Relaxed structures from a DFT study of an O dangling bond (backed by two Hf) near the interface of amorphous HfO2 on monolayer WSe2

They can include metastable forms and reference structures, such as a clean host or a free molecule. Learned potentials proposed many of the starting structures, and made any amorphous part.

A reaction's end (H8Hf50O104Se32W16), relaxed in r2SCAN+rVV10:
210
Lattice="13.1978 0 0 0 11.4296 0 0 0 20.1295" pbc="T T T"
Se 8.661 0.676 1.537
Se 6.972 3.525 1.514
Se 10.315 3.531 1.526
Se 5.284 6.394 1.548
Se 8.658 6.419 1.516
Se 2.017 0.668 1.63
Se 5.313 0.698 1.601
Se 11.959 0.683 1.588
Se 0.39 3.532 1.583
Se 3.651 3.501 1.607
Se 2.025 6.405 1.607
Se 11.965 6.394 1.572
Se 0.393 9.258 1.601
Se 3.639 9.297 1.625
Se 7.008 9.273 1.56
Se 10.322 9.269 1.566
W 5.343 2.61 3.245
W 8.649 2.595 3.18
W 11.93 2.59 3.244
W 3.66 5.427 3.24
W 6.994 5.444 3.159
W 10.295 5.438 3.194
W 5.329 8.324 3.202
W 8.658 8.314 3.207
W 7.01 11.178 3.22
W 10.297 11.167 3.237
W 2.013 2.572 3.284
W 0.377 5.436 3.253
W 2.031 8.306 3.281
W 11.94 8.295 3.251
W 0.379 11.15 3.291
W 3.68 11.171 3.296
Se 7.032 3.57 4.844
Se 5.348 6.4 4.82
Se 8.633 6.39 4.836
Se 5.384 0.713 4.928
Se 8.647 0.711 4.883
Se 11.917 0.694 4.93
Se 0.357 3.545 4.933
Se 3.672 3.536 4.919
Se 10.264 3.553 4.876
Se 2.017 6.385 4.914
Se 11.911 6.383 4.91
Se 0.373 9.237 4.948
Se 3.711 9.242 4.932
Se 6.996 9.258 4.869
Se 10.282 9.257 4.907
Se 2.025 0.673 4.967
H 5.846 6.654 7.032
H 2.86 5.618 7.129
O 5.468 3.432 7.281
H 8.494 7.059 7.312
H 0.377 0.334 7.522
O 3.54 6.011 7.691
O 0.118 10.839 7.68
O 0.95 2.081 7.778
O 10.964 2.553 7.824
O 6.149 6.306 7.885
O 8.402 7.746 7.987
Hf 5.974 1.717 8.103
O 2.92 9.355 8.081
O 4.04 0.956 8.258
O 7.982 1.353 8.462
O 13.111 5.022 8.522
O 1.044 7.689 8.492
Hf 12.691 3.134 8.643
Hf 5.021 4.705 8.74
O 11.93 8.661 8.887
O 10.676 6.398 9.015
Hf 3.004 7.533 9.033
O 6.036 11.145 8.978
Hf 2.417 1.876 9.073
Hf 0.65 9.659 9.107
O 3.235 3.742 9.232
Hf 10.014 8.271 9.308
O 5.045 8.51 9.313
Hf 4.083 10.45 9.269
Hf 9.929 2.034 9.355
Hf 12.737 6.708 9.523
Hf 6.841 7.486 9.47
O 8.776 3.766 9.614
O 5.824 2.883 9.726
O 2.084 11.344 9.678
O 9.891 11.251 9.728
O 8.123 9.207 9.863
Hf 7.819 11.233 9.904
O 11.827 1.381 10.18
O 6.479 5.492 10.173
O 4.044 6.046 10.212
O 0.888 2.962 10.258
O 11.303 3.668 10.364
O 2.337 9.019 10.5
Hf 9.924 5.205 10.605
O 1.6 6.295 10.578
O 8.801 7.036 10.735
O 13.116 10.652 10.908
Hf 7.313 3.32 11.03
Hf 2.325 4.474 10.966
O 8.381 1.459 11.098
O 3.086 1.773 11.129
O 13.14 8.097 11.134
O 10.498 9.004 11.204
Hf 11.216 11.159 11.317
O 11.596 6.117 11.363
O 4.274 10.711 11.367
O 6.39 7.839 11.582
O 7.066 10.49 11.712
Hf 12.645 2.739 11.811
Hf 1.77 11.221 11.751
Hf 5.216 6.07 11.892
O 8.88 4.338 12.142
Hf 1.747 7.839 12.066
Hf 8.441 8.752 12.078
O 6.311 1.915 12.336
O 0.885 4.327 12.402
O 3.736 4.668 12.37
O 3.82 7.8 12.437
Hf 4.427 1.246 12.463
O 6.344 4.465 12.49
O 11.215 1.359 12.615
Hf 11.724 7.7 12.615
Hf 5.269 9.336 12.619
O 0.754 1.324 12.691
O 9.359 10.657 12.877
O 1.436 9.633 13.042
Hf 7.664 0.513 13.159
O 2.972 0.194 13.406
O 11.863 3.752 13.411
O 9.763 8.042 13.488
O 0.475 7.256 13.599
O 11.922 9.613 13.563
O 5.616 11.268 13.64
O 7.119 8.884 13.748
O 8.561 2.237 13.823
Hf 7.826 4.204 13.935
O 3.706 2.505 13.956
O 7.958 6.209 14.124
O 11.519 6.231 14.127
O 5.184 6.289 14.079
Hf 10.552 2.464 14.239
Hf 0.137 5.132 14.197
Hf 4.22 4.393 14.432
Hf 1.909 1.591 14.483
O 2.577 5.632 14.593
O 4.721 8.977 14.651
Hf 0.429 9.507 14.848
Hf 10.261 10.023 14.755
O 0.764 3.223 14.914
O 6.175 3.826 15.018
O 10.469 0.622 15.09
O 9.558 4.259 15.135
Hf 9.786 6.483 15.095
O 7.737 11.32 15.141
Hf 6.672 7.485 15.179
Hf 3.451 7.29 15.314
O 1.25 11.267 15.389
Hf 5.617 10.655 15.568
O 1.91 8.53 15.806
O 10.216 8.326 15.932
O 12.038 10.216 16.016
O 11.488 2.625 16.095
O 13.149 5.245 16.256
O 5.181 7 16.438
O 2.358 2.01 16.479
O 4.159 3.936 16.503
O 8.069 6.861 16.503
O 5.992 1.055 16.611
O 6.635 9.264 16.607
O 8.058 2.76 16.837
O 3.99 10.953 16.83
Hf 0.173 3.238 16.933
Hf 6.088 3.158 16.938
O 9.74 10.625 16.943
Hf 11.429 0.605 16.991
Hf 8.293 0.688 16.997
O 10.362 5.798 16.952
O 2.922 6.605 17.129
O 12.749 7.964 17.186
Hf 1.934 0.093 17.39
Hf 9.934 3.721 17.355
O 0.105 1.176 17.529
Hf 10.929 8.981 17.731
O 9.953 1.621 17.924
Hf 1.602 7.962 17.917
Hf 12.322 6.05 18.014
Hf 3.182 3.064 18.101
O 6.23 4.856 18.096
O 11.819 4.033 18.227
Hf 4.764 6.452 18.293
Hf 8.866 6.655 18.332
Hf 5.015 0.401 18.441
O 1.381 3.707 18.402
O 1.397 9.917 18.356
O 7.259 11.385 18.51
O 5.16 2.455 18.628
H 7.054 4.792 18.632
O 8.94 8.749 18.614
Hf 6.99 9.278 18.602
O 8.825 4.702 18.735
O 11.736 10.633 18.679
O 3.058 1.048 18.8
O 10.841 7.227 18.87
O 6.62 7.32 18.875
H 12.675 10.56 18.927
O 0.754 6.563 19.012
O 3.588 8.016 19.008
O 3.596 4.942 19.124
H 2.679 5.269 19.225
H 4.05 8.863 19.248
O 5.206 10.025 19.244

A reaction's end (H8Hf50O104Se32W16), relaxed in r2SCAN+rVV10:
210
Lattice="13.1978 0 0 0 11.4296 0 0 0 20.1295" pbc="T T T"
Se 8.611 0.683 1.546
Se 6.921 3.532 1.53
Se 10.266 3.533 1.526
Se 8.585 6.415 1.523
Se 1.975 0.673 1.634
Se 5.265 0.712 1.616
Se 11.912 0.685 1.586
Se 0.347 3.534 1.589
Se 3.606 3.512 1.628
Se 1.98 6.407 1.62
Se 5.225 6.394 1.581
Se 11.913 6.398 1.557
Se 0.349 9.259 1.6
Se 3.596 9.296 1.632
Se 6.948 9.288 1.575
Se 10.266 9.268 1.566
W 8.604 2.601 3.188
W 11.882 2.591 3.245
W 6.938 5.446 3.184
W 10.245 5.442 3.189
W 5.278 8.328 3.222
W 8.601 8.318 3.209
W 11.891 8.294 3.244
W 6.962 11.188 3.234
W 10.25 11.17 3.237
W 1.968 2.575 3.295
W 5.296 2.617 3.265
W 0.322 5.442 3.256
W 3.607 5.429 3.268
W 1.981 8.31 3.288
W 0.331 11.152 3.289
W 3.633 11.172 3.304
Se 5.298 6.406 4.849
Se 8.589 6.395 4.84
Se 5.335 0.715 4.941
Se 8.607 0.716 4.891
Se 11.871 0.695 4.931
Se 0.305 3.549 4.936
Se 3.622 3.535 4.942
Se 6.992 3.57 4.859
Se 10.222 3.56 4.877
Se 1.956 6.391 4.93
Se 11.856 6.389 4.907
Se 0.317 9.24 4.947
Se 3.656 9.248 4.946
Se 6.951 9.265 4.882
Se 10.235 9.258 4.901
Se 1.975 0.672 4.971
H 5.866 6.634 7.061
H 2.867 5.632 7.188
O 5.479 3.415 7.278
H 8.505 7.03 7.326
H 0.405 0.321 7.543
O 3.584 6.049 7.685
O 0.156 10.825 7.716
O 0.982 2.049 7.752
O 10.991 2.486 7.803
O 6.185 6.278 7.905
O 8.424 7.718 8.001
Hf 5.992 1.708 8.108
O 2.867 9.366 8.17
O 4.057 0.938 8.274
O 7.998 1.337 8.461
O 13.121 4.999 8.455
O 1.088 7.638 8.518
Hf 12.716 3.119 8.598
Hf 5.042 4.686 8.745
O 11.97 8.599 8.887
O 10.697 6.355 9.019
O 6.06 11.129 8.969
Hf 2.428 1.865 9.077
O 3.212 3.778 9.135
Hf 3.04 7.5 9.081
Hf 0.689 9.611 9.109
Hf 9.946 2.006 9.34
Hf 10.045 8.225 9.31
O 5.061 8.515 9.31
Hf 4.106 10.456 9.29
Hf 12.773 6.651 9.521
Hf 6.862 7.465 9.49
O 8.795 3.729 9.62
O 5.847 2.882 9.722
O 9.896 11.208 9.707
O 2.134 11.372 9.796
O 8.15 9.181 9.874
Hf 7.837 11.214 9.902
O 11.816 1.314 10.21
O 0.876 2.896 10.211
O 6.543 5.453 10.215
O 4.148 6.07 10.207
O 11.321 3.611 10.315
Hf 9.953 5.158 10.608
O 1.683 6.197 10.575
O 2.324 8.999 10.594
O 8.846 7.013 10.743
O 13.092 10.542 10.915
Hf 2.395 4.324 10.991
O 8.404 1.435 11.104
O 3.22 2.096 11.115
Hf 7.33 3.309 11.052
O 13.195 8.005 11.14
O 10.545 8.97 11.21
Hf 11.206 11.101 11.305
O 11.638 6.05 11.354
O 4.308 10.736 11.364
O 6.429 7.835 11.589
O 7.088 10.477 11.714
Hf 12.659 2.611 11.777
Hf 1.742 10.946 11.829
Hf 5.275 6.056 11.913
O 8.864 4.344 12.141
Hf 1.794 7.692 12.106
Hf 8.477 8.736 12.074
O 6.313 1.878 12.319
Hf 4.406 1.267 12.434
O 0.903 4.184 12.36
O 3.777 4.694 12.38
O 3.869 7.795 12.485
O 0.787 1.195 12.612
O 6.33 4.406 12.559
Hf 11.779 7.649 12.596
Hf 5.323 9.355 12.629
O 11.272 1.233 12.682
O 9.387 10.63 12.887
O 1.419 9.434 13.147
Hf 7.66 0.499 13.163
O 11.755 3.7 13.274
O 2.971 0.136 13.361
O 0.49 7.032 13.541
O 9.811 8.041 13.494
O 5.616 11.274 13.641
O 7.209 8.9 13.741
O 11.99 9.479 13.684
O 8.579 2.233 13.818
O 3.693 2.468 13.984
Hf 7.858 4.203 13.977
Hf 0.034 5.004 14.06
O 7.979 6.229 14.094
O 11.473 6.171 14.064
O 5.279 6.316 14.084
Hf 10.563 2.384 14.243
Hf 1.864 1.504 14.43
Hf 4.298 4.355 14.424
O 2.729 5.607 14.586
O 0.609 3.035 14.748
O 4.868 8.991 14.651
Hf 10.316 9.959 14.751
Hf 9.788 6.504 15.04
O 6.245 3.902 15.131
Hf 0.403 9.327 15.093
O 10.377 0.554 15.178
O 9.589 4.265 15.153
Hf 3.547 7.307 15.25
Hf 6.688 7.515 15.156
O 7.655 11.418 15.169
O 1.174 11.25 15.427
Hf 5.613 10.744 15.594
O 2.247 8.745 15.771
O 10.1 8.316 15.983
O 11.484 2.56 16.083
O 0.058 5.104 16.066
O 11.94 10.154 16.12
O 5.212 7.083 16.445
O 2.207 2.106 16.465
O 4.187 3.966 16.528
O 8.027 6.73 16.524
O 0.011 7.84 16.624
O 6.011 1.171 16.696
O 6.65 9.36 16.663
Hf 0.204 3.14 16.824
O 10.624 5.801 16.795
O 3.975 11.102 16.82
O 8.078 2.857 16.916
Hf 8.225 0.795 17.021
Hf 11.375 0.535 17.077
Hf 6.152 3.402 17.122
O 2.929 6.606 17.062
O 9.542 10.64 17.118
Hf 1.901 0.162 17.385
Hf 10.044 3.73 17.36
O 0.039 1.155 17.604
H 10.48 6.394 17.588
Hf 12.662 6.044 17.799
Hf 1.735 8.1 17.819
Hf 10.54 8.953 17.875
O 9.954 1.661 17.96
Hf 3.132 3.168 18.075
O 11.93 4.08 18.138
O 6.293 5.147 18.139
O 1.347 3.9 18.264
Hf 4.622 6.499 18.264
O 1.299 10.001 18.314
Hf 4.994 0.558 18.449
Hf 7.926 6.386 18.454
O 7.235 0.069 18.608
O 11.244 7.277 18.615
Hf 6.944 9.449 18.644
O 5.139 2.617 18.697
O 9.07 4.822 18.698
O 8.745 8.391 18.71
O 11.621 10.521 18.732
O 3.027 1.179 18.777
O 0.873 6.751 18.95
O 3.575 8.148 18.946
H 12.569 10.38 18.919
O 6.271 7.551 19.01
O 3.518 4.994 19.176
H 4.096 8.975 19.175
O 5.141 10.148 19.213
H 2.599 5.323 19.261

A reaction's end (H8Hf50O104Se32W16), relaxed in HSE06+D3(BJ):
210
Lattice="13.1978 0 0 0 11.4296 0 0 0 20.1295" pbc="T T T"
Se 8.671 0.696 1.54
Se 6.983 3.544 1.523
Se 10.325 3.548 1.534
Se 8.667 6.433 1.528
Se 2.029 0.688 1.627
Se 5.324 0.718 1.605
Se 11.969 0.7 1.587
Se 0.402 3.55 1.585
Se 3.665 3.524 1.61
Se 2.036 6.422 1.609
Se 5.297 6.411 1.557
Se 11.975 6.411 1.577
Se 0.405 9.275 1.602
Se 3.65 9.314 1.623
Se 7.019 9.288 1.565
Se 10.332 9.285 1.57
W 5.354 2.628 3.235
W 8.658 2.613 3.173
W 11.942 2.606 3.232
W 3.673 5.447 3.231
W 0.389 5.453 3.242
W 7.003 5.461 3.156
W 10.306 5.456 3.187
W 5.34 8.342 3.191
W 8.668 8.33 3.197
W 11.952 8.313 3.237
W 7.02 11.195 3.207
W 10.307 11.185 3.223
W 2.026 2.591 3.268
W 2.043 8.325 3.266
W 0.391 11.169 3.274
W 3.689 11.188 3.279
Se 7.039 3.586 4.827
Se 5.361 6.422 4.802
Se 8.645 6.407 4.816
Se 7.006 9.277 4.843
Se 2.036 0.693 4.935
Se 5.391 0.727 4.895
Se 8.657 0.727 4.857
Se 11.929 0.71 4.901
Se 0.372 3.561 4.905
Se 3.684 3.553 4.891
Se 10.277 3.568 4.853
Se 2.028 6.404 4.888
Se 11.924 6.402 4.884
Se 0.385 9.257 4.919
Se 3.721 9.263 4.9
Se 10.295 9.275 4.879
H 5.872 6.609 7.03
H 2.894 5.586 7.052
O 5.449 3.415 7.29
H 8.488 7.067 7.31
H 0.344 0.269 7.564
O 3.534 5.961 7.663
O 0.084 10.781 7.725
O 0.929 2.056 7.797
O 10.953 2.549 7.834
O 6.141 6.286 7.898
O 8.393 7.742 7.99
O 3.102 9.303 7.977
Hf 5.958 1.708 8.112
O 4.03 0.944 8.273
O 7.968 1.334 8.463
O 13.101 5.011 8.487
O 1.046 7.704 8.494
Hf 12.678 3.129 8.645
Hf 4.994 4.689 8.746
Hf 3.025 7.549 8.941
O 11.898 8.62 8.887
O 10.657 6.365 9.009
O 6.025 11.145 8.992
Hf 2.397 1.845 9.081
Hf 0.559 9.625 9.193
Hf 9.899 2.021 9.345
O 3.227 3.704 9.269
Hf 9.991 8.232 9.325
Hf 4.083 10.426 9.265
O 5.084 8.496 9.362
Hf 12.736 6.679 9.508
Hf 6.833 7.476 9.483
O 8.766 3.752 9.631
O 5.825 2.878 9.729
O 9.869 11.25 9.737
O 2.069 11.297 9.673
O 8.118 9.193 9.877
Hf 7.808 11.218 9.912
O 11.77 1.386 10.212
O 6.43 5.49 10.188
O 3.986 6.049 10.196
O 0.868 2.945 10.262
O 11.318 3.685 10.369
O 2.367 8.972 10.417
Hf 9.927 5.19 10.601
O 1.508 6.245 10.611
O 8.807 7.026 10.742
O 13.087 10.688 10.939
Hf 7.298 3.31 11.049
Hf 2.296 4.464 10.974
O 8.368 1.45 11.098
O 3.051 1.7 11.139
O 13.146 8.143 11.087
O 10.488 9.009 11.212
O 11.597 6.146 11.338
Hf 11.173 11.171 11.342
O 4.281 10.686 11.381
O 6.403 7.821 11.606
O 7.082 10.48 11.729
Hf 12.627 2.73 11.826
Hf 1.756 11.262 11.759
Hf 5.184 6.073 11.881
Hf 1.757 7.831 12.011
O 8.854 4.35 12.133
Hf 8.444 8.745 12.095
O 6.304 1.895 12.333
O 0.88 4.267 12.429
O 3.717 4.68 12.366
O 3.817 7.799 12.435
Hf 4.426 1.213 12.464
O 6.314 4.455 12.508
Hf 11.739 7.706 12.603
Hf 5.278 9.322 12.625
O 0.743 1.327 12.716
O 11.217 1.353 12.653
O 9.369 10.661 12.895
O 1.452 9.625 13.007
Hf 7.663 0.512 13.169
O 2.959 0.204 13.412
O 11.839 3.752 13.414
O 0.493 7.182 13.506
O 9.783 8.057 13.502
O 11.947 9.6 13.566
O 5.611 11.259 13.644
O 8.553 2.25 13.81
O 7.125 8.885 13.758
O 3.716 2.511 13.935
Hf 7.83 4.226 13.933
O 7.973 6.223 14.134
O 11.519 6.246 14.12
O 5.194 6.3 14.07
Hf 0.112 5.118 14.191
Hf 10.536 2.464 14.26
Hf 4.259 4.392 14.419
Hf 1.923 1.627 14.489
O 2.627 5.612 14.624
O 4.728 8.973 14.658
Hf 0.465 9.566 14.82
Hf 10.298 10.015 14.765
O 0.743 3.221 14.941
O 6.203 3.841 15.041
O 10.432 0.627 15.119
O 9.552 4.262 15.135
Hf 9.794 6.491 15.108
Hf 6.672 7.491 15.186
O 7.713 11.333 15.15
Hf 3.454 7.287 15.312
O 1.28 11.291 15.39
Hf 5.618 10.661 15.577
O 1.864 8.5 15.781
O 10.243 8.328 15.944
O 12.059 10.24 15.992
O 11.469 2.622 16.113
O 13.125 5.253 16.259
O 5.182 6.983 16.434
O 2.389 2.005 16.473
O 4.184 3.918 16.497
O 8.078 6.883 16.503
O 5.998 1.059 16.629
O 6.622 9.268 16.618
O 8.069 2.748 16.849
O 4.002 10.959 16.845
Hf 11.429 0.601 17.002
Hf 8.3 0.684 17
Hf 6.1 3.162 16.952
Hf 0.15 3.255 16.952
O 10.346 5.789 16.965
O 9.752 10.616 16.953
O 2.93 6.645 17.137
O 12.725 7.975 17.249
Hf 1.944 0.116 17.397
Hf 9.927 3.715 17.381
O 0.108 1.187 17.515
Hf 10.911 8.977 17.759
O 9.955 1.612 17.939
Hf 1.588 7.97 17.92
Hf 12.31 6.062 18.029
Hf 3.193 3.07 18.093
O 6.222 4.862 18.11
O 11.813 4.04 18.24
Hf 4.759 6.467 18.298
Hf 8.849 6.651 18.34
O 1.397 9.928 18.336
O 1.389 3.696 18.394
Hf 5.025 0.406 18.452
O 7.266 11.379 18.511
O 5.164 2.458 18.633
O 8.931 8.742 18.628
Hf 6.986 9.283 18.612
O 8.809 4.701 18.744
H 7.035 4.796 18.651
O 11.765 10.623 18.672
O 3.068 1.061 18.802
O 10.815 7.214 18.886
O 6.616 7.324 18.88
H 12.711 10.525 18.872
O 0.757 6.557 19.007
O 3.583 8.024 19.024
O 3.592 4.951 19.115
H 2.678 5.271 19.213
H 4.044 8.864 19.263
O 5.215 10.034 19.258
